Relaxed structures: P-4m2 AlGaAs2(112) [zincblende (110)] on Pnma LaGaO3(100)

1 cell of AlGaAs2(112) on 1 of LaGaO3(100), with [1-10] along [001]; the film is strained by −2.5% and −2.9% in the plane and +1.7% along its normal. The learned potential PET-MAD placed the film on the substrate, for up to three pairs of terminations. DFT then relaxed up to 6 Å on each side of the interface, with the rest of the substrate held and the rest of the film rigid, and the same atoms of each slab alone.

The interface (11 Al, 22 As, 25 Ga, 14 La and 42 O atoms), relaxed in r2SCAN+rVV10:
114
Lattice="5.5103 0 0 0 7.7711 0 0 0 56" pbc="T T F"
O 1.032 3.967 7.599
O 1.028 7.688 7.599
La 0.16 1.944 8.445
O 3.164 5.83 8.451
O 2.596 1.939 8.627
Ga 2.615 3.963 8.64
Ga 2.613 7.696 8.639
La 0.061 5.83 8.662
O 4.293 0.219 9.7
O 4.291 3.667 9.696
O 1.589 4.148 10.233
O 1.587 7.505 10.232
La 2.841 1.942 11.154
O 0.347 1.943 11.296
Ga 5.508 3.898 11.314
O 5.153 5.828 11.305
Ga 5.508 7.759 11.315
La 2.749 5.828 11.508
O 4.005 0.286 12.559
O 4.006 3.598 12.559
O 1.233 4.173 12.86
O 1.233 7.484 12.86
La 5.482 1.943 13.965
O 3.137 5.828 14.037
Ga 2.755 0 14.086
O 2.374 1.943 14.136
Ga 2.755 3.886 14.086
La 0.028 5.828 14.208
O 4.277 0.287 15.312
O 4.277 3.599 15.312
O 1.522 4.173 15.606
O 1.522 7.484 15.606
La 2.784 1.943 16.71
Ga 0 0 16.832
Ga 0 3.886 16.832
O 5.129 5.828 16.782
O 0.382 1.943 16.881
La 2.727 5.828 16.953
O 3.988 0.287 18.058
O 3.988 3.599 18.058
O 1.233 4.173 18.351
O 1.233 7.484 18.351
La 5.482 1.943 19.455
O 3.137 5.828 19.527
Ga 2.755 0 19.577
O 2.374 1.943 19.627
Ga 2.755 3.886 19.577
La 0.028 5.828 19.699
O 4.297 0.248 20.771
O 4.303 3.638 20.762
O 1.542 4.132 21.145
O 1.539 7.525 21.142
La 2.77 1.942 22.166
Ga 5.509 0.004 22.345
Ga 5.507 3.881 22.34
O 5.208 5.828 22.253
O 0.335 1.944 22.372
La 2.771 5.83 22.386
O 3.933 0.223 23.445
O 3.922 3.669 23.424
O 1.042 4.118 24.081
O 1.04 7.534 24.071
O 2.367 1.941 24.747
O 2.997 5.833 24.776
Ga 2.738 0.039 24.919
Ga 2.75 3.842 24.922
La 5.422 1.951 25.023
La 5.317 5.818 25.296
O 4.134 3.757 26.214
O 4.097 0.135 26.265
As 1.607 1.94 27.721
As 1.76 5.872 27.708
Al 3.19 0.095 27.837
Ga 3.117 3.832 27.911
As 4.547 0.017 29.844
Ga 0.468 1.953 29.85
As 4.568 3.913 29.844
Al 0.494 5.863 29.793
Ga 3.198 0.009 31.874
As 1.801 1.969 31.88
Al 3.22 3.913 31.877
As 1.776 5.838 31.871
As 4.544 0.027 33.904
Al 0.464 1.955 33.911
As 4.546 3.884 33.917
Ga 0.44 5.842 33.91
Al 3.219 0.019 35.947
Ga 3.195 3.906 35.946
As 1.789 5.863 35.94
As 1.791 1.949 35.953
As 4.546 0.013 37.989
Ga 0.44 1.971 37.982
As 4.544 3.927 37.976
Al 0.464 5.855 37.983
Ga 3.195 0.035 40.018
As 1.789 1.991 40.012
Al 3.219 3.919 40.019
As 1.791 5.849 40.025
As 4.544 0.056 42.048
Al 0.464 1.983 42.055
As 4.546 3.913 42.061
Ga 0.44 5.871 42.053
Al 3.198 0.032 44.06
As 1.769 1.97 44.108
Ga 3.179 3.927 44.063
As 1.754 5.875 44.114
As 4.555 0.025 46.083
As 4.539 3.922 46.094
Ga 0.463 1.982 46.213
Al 0.472 5.851 46.233
Ga 2.775 0.037 47.7
Al 2.769 3.905 47.721
As 1.569 1.962 48.423
As 1.596 5.861 48.414

The slab of Pnma LaGaO3(100) alone (14 Ga, 14 La and 42 O atoms), relaxed in r2SCAN+rVV10:
70
Lattice="5.5103 0 0 0 7.7711 0 0 0 32" pbc="T T F"
O 1.032 3.967 6.774
O 1.028 7.688 6.774
La 0.16 1.944 7.621
O 3.164 5.83 7.626
O 2.596 1.939 7.802
Ga 2.615 3.963 7.815
La 0.061 5.83 7.837
Ga 2.613 7.696 7.815
O 4.293 0.219 8.876
O 4.291 3.667 8.872
O 1.589 4.148 9.409
O 1.587 7.505 9.407
La 2.841 1.942 10.33
O 0.347 1.943 10.471
Ga 5.508 3.898 10.49
O 5.153 5.828 10.48
Ga 5.508 7.759 10.49
La 2.749 5.828 10.684
O 4.005 0.286 11.734
O 4.006 3.598 11.734
O 1.233 4.173 12.036
O 1.233 7.484 12.036
La 5.482 1.943 13.14
O 3.137 5.828 13.212
Ga 2.755 0 13.262
O 2.374 1.943 13.311
Ga 2.755 3.886 13.262
La 0.028 5.828 13.383
O 4.277 0.287 14.488
O 4.277 3.599 14.488
O 1.522 4.173 14.781
O 1.522 7.484 14.781
La 2.784 1.943 15.885
Ga 0 0 16.007
Ga 0 3.886 16.007
O 5.129 5.828 15.957
O 0.382 1.943 16.057
La 2.727 5.828 16.129
O 3.988 0.287 17.233
O 3.988 3.599 17.233
O 1.233 4.173 17.526
O 1.233 7.484 17.526
La 5.482 1.943 18.631
O 3.137 5.828 18.703
Ga 2.755 0 18.753
O 2.374 1.943 18.802
Ga 2.755 3.886 18.753
La 0.028 5.828 18.874
O 4.302 0.256 19.94
O 4.302 3.63 19.94
O 1.526 4.165 20.301
O 1.526 7.492 20.301
La 2.755 1.943 21.321
Ga 0.004 0.008 21.509
O 0.354 1.943 21.527
Ga 0.004 3.877 21.51
O 5.178 5.829 21.547
La 2.689 5.828 21.671
O 3.923 0.258 22.585
O 3.922 3.627 22.585
O 1.22 4.096 23.149
O 1.22 7.561 23.149
Ga 2.903 0.07 24.185
La 5.47 1.942 24.164
Ga 2.903 3.816 24.186
O 2.908 5.828 24.212
O 2.371 1.943 24.359
La 5.389 5.828 24.4
O 4.483 0.081 25.215
O 4.484 3.804 25.215

The strained slab of P-4m2 AlGaAs2(112) [zincblende (110)] alone (11 Al, 22 As and 11 Ga atoms), relaxed in r2SCAN+rVV10:
44
Lattice="5.5103 0 0 0 7.7711 0 0 0 34.56" pbc="T T F"
As 1.573 1.964 6.827
As 1.595 5.845 6.83
Al 2.78 0.025 7.535
Ga 2.782 3.896 7.539
Ga 0.465 1.956 9.039
Al 0.478 5.85 9.021
As 4.542 0.013 9.165
As 4.551 3.908 9.166
As 1.764 1.966 11.14
As 1.753 5.836 11.14
Ga 3.178 0.013 11.196
Al 3.198 3.904 11.198
As 4.541 0.025 13.2
Al 0.461 1.952 13.207
As 4.543 3.882 13.213
Ga 0.437 5.84 13.206
Al 3.216 0.017 15.243
As 1.788 1.946 15.249
Ga 3.193 3.904 15.242
As 1.786 5.86 15.236
As 4.543 0.011 17.285
Ga 0.437 1.968 17.278
As 4.541 3.924 17.272
Al 0.461 5.852 17.279
Ga 3.193 0.033 19.314
As 1.786 1.989 19.308
Al 3.216 3.916 19.315
As 1.788 5.846 19.321
As 4.541 0.053 21.344
Ga 0.437 5.868 21.349
Al 0.461 1.981 21.351
As 4.543 3.91 21.357
Al 3.196 0.029 23.356
As 1.767 1.967 23.404
Ga 3.176 3.924 23.359
As 1.752 5.872 23.41
As 4.552 0.023 25.379
As 4.537 3.92 25.39
Ga 0.461 1.98 25.509
Al 0.469 5.848 25.529
Ga 2.772 0.034 26.996
Al 2.767 3.903 27.017
As 1.566 1.959 27.72
As 1.593 5.859 27.71

The interface (11 Al, 22 As, 25 Ga, 14 La and 42 O atoms), relaxed in r2SCAN+rVV10:
114
Lattice="5.5103 0 0 0 7.7711 0 0 0 56" pbc="T T F"
O 4.745 7.749 7.55
O 1.026 3.901 7.596
O 2.537 1.768 8.503
O 2.949 5.832 8.542
Ga 3.117 7.728 8.531
La 0.128 1.846 8.578
Ga 2.582 3.889 8.615
La 0.034 5.755 8.632
O 4.255 3.638 9.56
O 1.3 7.517 9.931
O 4.018 0.18 10.153
O 1.591 4.049 10.244
La 2.779 1.924 11.237
O 0.307 1.94 11.329
O 5.134 5.769 11.275
Ga 5.49 7.729 11.347
Ga 0.008 3.883 11.358
La 2.716 5.895 11.391
O 3.98 3.593 12.529
O 4.046 0.281 12.678
O 1.233 4.173 12.857
O 1.233 7.484 12.857
La 5.482 1.943 13.962
O 3.137 5.828 14.034
Ga 2.755 0 14.083
O 2.374 1.943 14.133
Ga 2.755 3.886 14.083
La 0.028 5.828 14.205
O 4.277 0.287 15.309
O 4.277 3.599 15.309
O 1.522 4.173 15.603
O 1.522 7.484 15.603
La 2.784 1.943 16.707
Ga 0 0 16.829
Ga 0 3.886 16.829
O 5.129 5.828 16.779
O 0.382 1.943 16.879
La 2.727 5.828 16.951
O 3.988 0.287 18.055
O 3.988 3.599 18.055
O 1.233 4.173 18.348
O 1.233 7.484 18.348
La 5.482 1.943 19.452
O 3.137 5.828 19.524
Ga 2.755 0 19.574
O 2.374 1.943 19.624
Ga 2.755 3.886 19.574
La 0.028 5.828 19.696
O 4.286 0.254 20.78
O 4.294 3.632 20.767
O 1.538 4.146 21.124
O 1.533 7.511 21.119
La 2.771 1.941 22.21
Ga 0.002 0.012 22.311
O 0.339 1.944 22.33
Ga 5.509 3.874 22.303
O 5.21 5.828 22.282
La 2.729 5.831 22.427
O 3.98 0.201 23.485
O 3.963 3.689 23.459
O 1.153 4.081 23.978
O 1.157 7.57 23.969
O 2.439 1.94 24.826
La 5.458 1.953 24.938
O 2.951 5.833 24.857
Ga 2.789 0.04 25.02
Ga 2.794 3.842 25.018
La 5.345 5.819 25.059
O 4.252 0.112 26.22
O 4.29 3.778 26.156
As 0.997 1.939 27.793
As 0.967 5.874 27.779
Al 4.963 0.055 27.87
Ga 5.046 3.872 27.953
As 3.591 0.026 29.877
Al 2.152 1.95 29.892
As 3.564 3.903 29.875
Ga 2.166 5.864 29.887
Ga 4.925 0.02 31.916
As 0.822 1.973 31.929
Al 4.9 3.908 31.917
As 0.823 5.841 31.915
As 3.576 0.01 33.949
Ga 2.17 1.966 33.954
As 3.574 3.924 33.962
Al 2.146 5.854 33.956
Al 4.901 0.018 35.992
As 0.821 1.946 35.985
Ga 4.925 3.902 35.99
As 0.819 5.86 35.998
As 3.574 0.024 38.033
Al 2.146 1.954 38.028
As 3.576 3.882 38.021
Ga 2.17 5.838 38.026
Ga 4.925 0.002 40.062
As 0.819 1.96 40.069
Al 4.901 3.89 40.064
As 0.821 5.817 40.056
Ga 2.17 1.938 42.098
As 3.574 3.896 42.105
Al 2.146 5.825 42.1
As 3.576 7.753 42.092
Al 4.922 0.006 44.105
Ga 4.941 3.882 44.108
As 0.855 1.934 44.159
As 0.841 5.839 44.152
As 3.565 0.012 46.127
As 3.581 3.886 46.139
Al 2.138 1.958 46.277
Ga 2.146 5.827 46.258
Ga 5.345 0.001 47.745
Al 5.351 3.903 47.765
As 1.014 1.948 48.459
As 1.041 5.847 48.468

The slab of Pnma LaGaO3(100) alone (14 Ga, 14 La and 42 O atoms), relaxed in r2SCAN+rVV10:
70
Lattice="5.5103 0 0 0 7.7711 0 0 0 32" pbc="T T F"
O 1.026 3.901 6.797
O 4.745 7.749 6.751
O 2.537 1.768 7.705
O 2.949 5.832 7.744
Ga 3.117 7.728 7.733
La 0.128 1.846 7.779
Ga 2.582 3.889 7.817
La 0.034 5.755 7.833
O 4.255 3.638 8.762
O 1.3 7.517 9.133
O 4.018 0.18 9.355
O 1.591 4.049 9.445
La 2.779 1.924 10.439
O 0.307 1.94 10.53
O 5.134 5.769 10.477
Ga 5.49 7.729 10.549
Ga 0.008 3.883 10.559
La 2.716 5.895 10.592
O 3.98 3.593 11.731
O 4.046 0.281 11.88
O 1.233 4.173 12.059
O 1.233 7.484 12.059
La 5.482 1.943 13.163
O 3.137 5.828 13.236
Ga 2.755 0 13.285
O 2.374 1.943 13.335
Ga 2.755 3.886 13.285
La 0.028 5.828 13.407
O 4.277 0.287 14.511
O 4.277 3.599 14.511
O 1.522 4.173 14.805
O 1.522 7.484 14.805
La 2.784 1.943 15.909
Ga 0 0 16.031
Ga 0 3.886 16.031
O 5.129 5.828 15.981
O 0.382 1.943 16.08
La 2.727 5.828 16.152
O 3.988 0.287 17.257
O 3.988 3.599 17.257
O 1.233 4.173 17.55
O 1.233 7.484 17.55
La 5.482 1.943 18.654
O 3.137 5.828 18.726
Ga 2.755 0 18.776
O 2.374 1.943 18.826
Ga 2.755 3.886 18.776
La 0.028 5.828 18.898
O 4.303 0.256 19.964
O 4.303 3.63 19.963
O 1.526 4.165 20.324
O 1.526 7.491 20.324
La 2.756 1.943 21.345
Ga 0.005 0.008 21.533
O 0.355 1.943 21.549
Ga 0.005 3.877 21.533
O 5.179 5.829 21.571
La 2.691 5.828 21.694
O 3.924 0.258 22.608
O 3.923 3.628 22.608
O 1.222 4.095 23.172
O 1.222 7.562 23.172
Ga 2.905 0.07 24.209
La 5.471 1.942 24.188
Ga 2.904 3.816 24.209
O 2.909 5.828 24.235
O 2.372 1.943 24.383
La 5.39 5.828 24.422
O 4.485 0.08 25.238
O 4.485 3.805 25.238
